Relaxed structures from a DFT study of Ru(EtCp) adsorbed on Ru/Si-terminated CsCl-type RuSi(110)

They can include metastable forms and reference structures, such as a clean host or a free molecule. Learned potentials proposed many of the starting structures, and made any amorphous part.

A slab (C7H9Ru33Si32), relaxed in rev-vdW-DF2 with the first 32 atoms held:
81
Lattice="10.1525 0 0 -3.3842 9.5719 0 0 0 25" pbc="T T F"
Ru 0.846 1.196 6
Si 3.384 1.196 6
Ru 5.922 1.196 6
Si 8.46 1.196 6
Si 0 3.59 6
Ru 2.538 3.59 6
Si 5.076 3.59 6
Ru 7.614 3.59 6
Ru -0.846 5.982 6
Si 1.692 5.982 6
Ru 4.23 5.982 6
Si 6.768 5.982 6
Si -1.692 8.375 6
Ru 0.846 8.375 6
Si 3.384 8.375 6
Ru 5.922 8.375 6
Si 0 0 8.072
Ru 2.538 0 8.072
Si 5.076 0 8.072
Ru 7.614 0 8.072
Ru -0.846 2.393 8.072
Si 1.692 2.393 8.072
Ru 4.23 2.393 8.072
Si 6.768 2.393 8.072
Si -1.692 4.786 8.072
Ru 0.846 4.786 8.072
Si 3.384 4.786 8.072
Ru 5.922 4.786 8.072
Ru -2.538 7.179 8.072
Si 0 7.179 8.072
Ru 2.538 7.179 8.072
Si 5.076 7.179 8.072
Ru 0.85 1.188 10.109
Ru 5.919 1.199 10.08
Ru 2.531 3.592 10.089
Ru 7.617 3.589 10.081
Ru -0.852 5.986 10.102
Ru 4.239 5.974 10.114
Ru 0.85 8.369 10.077
Ru 5.897 8.386 10.091
Si 3.387 1.203 10.165
Si 8.462 1.202 10.189
Si -0.001 3.592 10.181
Si 5.072 3.586 10.17
Si 1.688 5.983 10.181
Si 6.775 5.992 10.196
Si -1.696 8.369 10.198
Si 3.377 8.374 10.19
Ru 2.622 0.008 12.121
Ru -0.843 2.416 12.126
Ru 4.221 2.396 12.118
Ru 5.949 4.716 12.128
Ru 0.855 4.781 12.129
Ru 2.521 7.168 12.128
Ru 7.594 7.2 12.143
Ru 7.615 0.002 12.168
Si 6.76 2.312 12.24
Si -1.679 4.838 12.248
Si 5.15 0.033 12.253
Si 0.216 0.15 12.332
Si 1.713 2.406 12.309
Si 3.375 4.758 12.287
Si 5.021 6.958 12.306
Si -0.038 7.161 12.26
Ru 5.684 8.563 13.936
H 6.068 4.868 14.652
H 3.886 5.975 15.386
H 1.197 0.007 15.512
H 7.628 6.901 15.535
C -3.133 9.056 15.64
C 5.698 4.825 15.696
C 6.841 7.639 15.667
H 5.149 3.879 15.803
C 5.45 7.357 15.834
C 9.118 0.101 15.851
H 8.922 1.17 15.898
C 4.766 8.631 15.947
C 4.799 6.016 16.006
H 3.697 8.758 16.1
H 6.579 4.792 16.357
H 4.449 5.948 17.054

A slab (C7H9Ru33Si32), relaxed in rev-vdW-DF2 with the first 32 atoms held:
81
Lattice="10.1525 0 0 -3.3842 9.5719 0 0 0 25" pbc="T T F"
Ru 0.846 1.196 6
Si 3.384 1.196 6
Ru 5.922 1.196 6
Si 8.46 1.196 6
Si 0 3.59 6
Ru 2.538 3.59 6
Si 5.076 3.59 6
Ru 7.614 3.59 6
Ru -0.846 5.982 6
Si 1.692 5.982 6
Ru 4.23 5.982 6
Si 6.768 5.982 6
Si -1.692 8.375 6
Ru 0.846 8.375 6
Si 3.384 8.375 6
Ru 5.922 8.375 6
Si 0 0 8.072
Ru 2.538 0 8.072
Si 5.076 0 8.072
Ru 7.614 0 8.072
Ru -0.846 2.393 8.072
Si 1.692 2.393 8.072
Ru 4.23 2.393 8.072
Si 6.768 2.393 8.072
Si -1.692 4.786 8.072
Ru 0.846 4.786 8.072
Si 3.384 4.786 8.072
Ru 5.922 4.786 8.072
Ru -2.538 7.179 8.072
Si 0 7.179 8.072
Ru 2.538 7.179 8.072
Si 5.076 7.179 8.072
Ru 0.836 1.203 10.106
Ru 5.929 1.192 10.11
Ru 2.543 3.582 10.075
Ru 7.589 3.604 10.089
Ru -0.84 5.976 10.11
Ru 4.23 5.985 10.082
Ru 0.841 8.378 10.088
Ru 5.928 8.375 10.081
Si 3.377 1.194 10.181
Si 8.463 1.205 10.197
Si -0.006 3.582 10.196
Si 5.068 3.58 10.177
Si 1.697 5.99 10.166
Si 6.768 5.988 10.196
Si -1.696 8.377 10.181
Si 3.381 8.372 10.168
Ru 4.214 2.385 12.123
Ru 9.28 2.414 12.144
Ru 0.937 4.79 12.118
Ru -2.537 7.196 12.132
Ru 2.537 7.184 12.119
Ru 4.248 9.504 12.124
Ru -0.841 9.559 12.126
Ru 5.918 4.762 12.172
Si 0.003 0.046 12.258
Si 6.714 2.172 12.332
Si 1.652 2.369 12.255
Si 3.46 4.823 12.254
Si -1.463 4.941 12.318
Si 5.073 7.098 12.253
Si 0.028 7.192 12.313
Si 1.686 9.547 12.279
Ru 7.38 3.826 13.943
H 4.523 1.846 15.013
H 6.754 0.582 15.152
H 9.232 1.931 15.39
H -0.331 4.573 15.45
C 8.529 2.74 15.579
C -1.313 4.132 15.606
C 7.123 2.576 15.809
C 6.407 1.265 15.949
C 4.884 1.362 15.936
C 7.626 4.85 15.888
H 4.434 0.36 15.977
C 6.567 3.898 16
H 7.529 5.93 15.969
H 5.524 4.125 16.205
H 4.507 1.938 16.794
H 6.738 0.805 16.899

A slab (C7H9Ru33Si32), relaxed in rev-vdW-DF2 with the first 32 atoms held:
81
Lattice="10.1525 0 0 -3.3842 9.5719 0 0 0 25" pbc="T T F"
Ru 0.846 1.196 6
Si 3.384 1.196 6
Ru 5.922 1.196 6
Si 8.46 1.196 6
Si 0 3.59 6
Ru 2.538 3.59 6
Si 5.076 3.59 6
Ru 7.614 3.59 6
Ru -0.846 5.982 6
Si 1.692 5.982 6
Ru 4.23 5.982 6
Si 6.768 5.982 6
Si -1.692 8.375 6
Ru 0.846 8.375 6
Si 3.384 8.375 6
Ru 5.922 8.375 6
Si 0 0 8.072
Ru 2.538 0 8.072
Si 5.076 0 8.072
Ru 7.614 0 8.072
Ru -0.846 2.393 8.072
Si 1.692 2.393 8.072
Ru 4.23 2.393 8.072
Si 6.768 2.393 8.072
Si -1.692 4.786 8.072
Ru 0.846 4.786 8.072
Si 3.384 4.786 8.072
Ru 5.922 4.786 8.072
Ru -2.538 7.179 8.072
Si 0 7.179 8.072
Ru 2.538 7.179 8.072
Si 5.076 7.179 8.072
Ru 0.84 1.202 10.109
Ru 5.931 1.19 10.105
Ru 2.544 3.588 10.089
Ru 7.606 3.592 10.079
Ru -0.843 5.981 10.083
Ru 4.228 5.988 10.114
Ru 0.843 8.381 10.078
Ru 5.946 8.362 10.087
Si 3.388 1.196 10.18
Si 8.457 1.188 10.195
Si 0.005 3.594 10.167
Si 5.077 3.583 10.181
Si 1.689 5.977 10.168
Si 6.764 5.975 10.185
Si -1.686 8.38 10.187
Si 3.392 8.38 10.198
Ru 2.555 0.007 12.126
Ru 4.218 2.396 12.126
Ru -0.87 2.47 12.12
Ru 0.85 4.783 12.12
Ru 5.921 4.766 12.13
Ru 2.459 7.173 12.123
Ru 4.256 9.553 12.143
Si 6.761 2.342 12.25
Si -1.683 4.868 12.249
Ru 7.602 7.18 12.169
Si 5.116 0.018 12.256
Si 0.064 0.246 12.318
Si 1.694 2.419 12.306
Si 3.357 4.772 12.292
Si 4.867 7.036 12.343
Si -0.077 7.146 12.251
Ru 6.197 8.204 13.945
H 5.845 4.782 14.698
H 7.491 0.287 15.337
H -0.077 1.061 15.551
C 4.952 9.211 15.555
C 9.701 0.045 15.656
H 4.004 7.183 15.662
C 4.904 7.793 15.716
C 5.787 4.796 15.803
C 7.109 8.447 15.941
C 6.24 7.309 15.99
H 4.726 4.901 16.075
H 7.701 5.769 16.093
H -1.967 8.427 16.096
H 6.133 3.816 16.164
C 6.646 5.918 16.374
H 6.612 5.867 17.48

A slab (C7H9Ru33Si32), relaxed in rev-vdW-DF2 with the first 32 atoms held:
81
Lattice="10.1525 0 0 -3.3842 9.5719 0 0 0 25" pbc="T T F"
Ru 0.846 1.196 6
Si 3.384 1.196 6
Ru 5.922 1.196 6
Si 8.46 1.196 6
Si 0 3.59 6
Ru 2.538 3.59 6
Si 5.076 3.59 6
Ru 7.614 3.59 6
Ru -0.846 5.982 6
Si 1.692 5.982 6
Ru 4.23 5.982 6
Si 6.768 5.982 6
Si -1.692 8.375 6
Ru 0.846 8.375 6
Si 3.384 8.375 6
Ru 5.922 8.375 6
Si 0 0 8.072
Ru 2.538 0 8.072
Si 5.076 0 8.072
Ru 7.614 0 8.072
Ru -0.846 2.393 8.072
Si 1.692 2.393 8.072
Ru 4.23 2.393 8.072
Si 6.768 2.393 8.072
Si -1.692 4.786 8.072
Ru 0.846 4.786 8.072
Si 3.384 4.786 8.072
Ru 5.922 4.786 8.072
Ru -2.538 7.179 8.072
Si 0 7.179 8.072
Ru 2.538 7.179 8.072
Si 5.076 7.179 8.072
Ru 0.852 1.194 10.088
Ru 5.917 1.197 10.081
Ru 2.532 3.596 10.11
Ru 7.614 3.588 10.083
Ru -0.85 5.99 10.075
Ru 4.255 5.968 10.089
Ru 0.857 8.368 10.107
Ru 5.915 8.38 10.11
Si 3.388 1.195 10.181
Si 8.463 1.201 10.167
Si -0.005 3.583 10.166
Si 5.075 3.583 10.194
Si 1.698 5.989 10.196
Si 6.777 5.992 10.178
Si -1.685 8.378 10.181
Si 3.382 8.367 10.197
Ru 2.533 0.012 12.126
Ru 7.597 0.07 12.125
Ru -0.844 2.389 12.118
Ru 4.229 2.375 12.131
Ru 0.756 4.781 12.119
Ru -2.522 7.187 12.123
Ru 2.565 7.157 12.144
Ru 5.922 4.81 12.173
Si 0.007 0.027 12.279
Si 1.664 2.379 12.313
Si 6.772 2.476 12.254
Si 3.158 4.631 12.316
Si 8.383 4.75 12.254
Si 0.04 7.202 12.256
Si 5.133 7.403 12.332
Si 1.689 9.526 12.258
Ru 4.467 5.749 13.944
H 7.186 7.933 15.058
H 4.87 9.046 15.09
H 2.073 4.859 15.442
H 2.47 7.534 15.353
C 3.02 5.37 15.598
C 3.229 6.781 15.555
C 4.618 7.048 15.79
C 4.279 4.744 15.902
C 5.236 8.409 15.916
H 4.452 3.675 16.003
C 5.265 5.771 16.009
C 6.762 8.418 15.952
H -3.012 9.45 15.976
H 6.32 5.623 16.223
H 7.149 7.896 16.84
H 4.843 8.871 16.841
